Computed properties of Ti2CTe2 (I4/mmm)

Ti2CTe2 was built from Hf2CS2 (I-4m2; itself a randomly generated crystal) by replacing S by Te, then replacing Hf by Ti.

The geometry is from rev-vdW-DF2 (VASP, 520 eV cutoff) under symmetry constraints.

Computing times, on virtual CPUs of a shared server
Method | k-points | One run
rev-vdW-DF2 (VASP) | 9×9×9 | 2.7 min on 1 CPU
One run is the wall time to compute the 5-atom cell from scratch, at fixed geometry with those k-points, plus any analysis of its bands, orbitals and charges, which differs between methods.

The density of states is a broadened average over interpolated bands, and can be 20% or more from the value at the Fermi level itself. The formation energy's elemental references include diamond-cubic C.

The crystal is tetragonal (I4/mmm). Its primitive cell in extended XYZ format, in Å:
5
Lattice="0 -4.1334 0 -4.1334 0 0 2.0667 -2.0667 -6.528" pbc="T T T"
C -2.067 -2.067 0
Te 0 -4.133 -1.961
Te -2.067 -2.067 -4.567
Ti 0 -2.067 0
Ti -2.067 0 0

Formation energy (eV/atom): rev-vdW-DF2 gives −0.482
Volume per atom (Å³): rev-vdW-DF2 gives 22.31
Density of states at E_F (states/eV per atom): rev-vdW-DF2 gives 0.79

It has no band gap in rev-vdW-DF2, and the states at the Fermi level are mainly Ti d.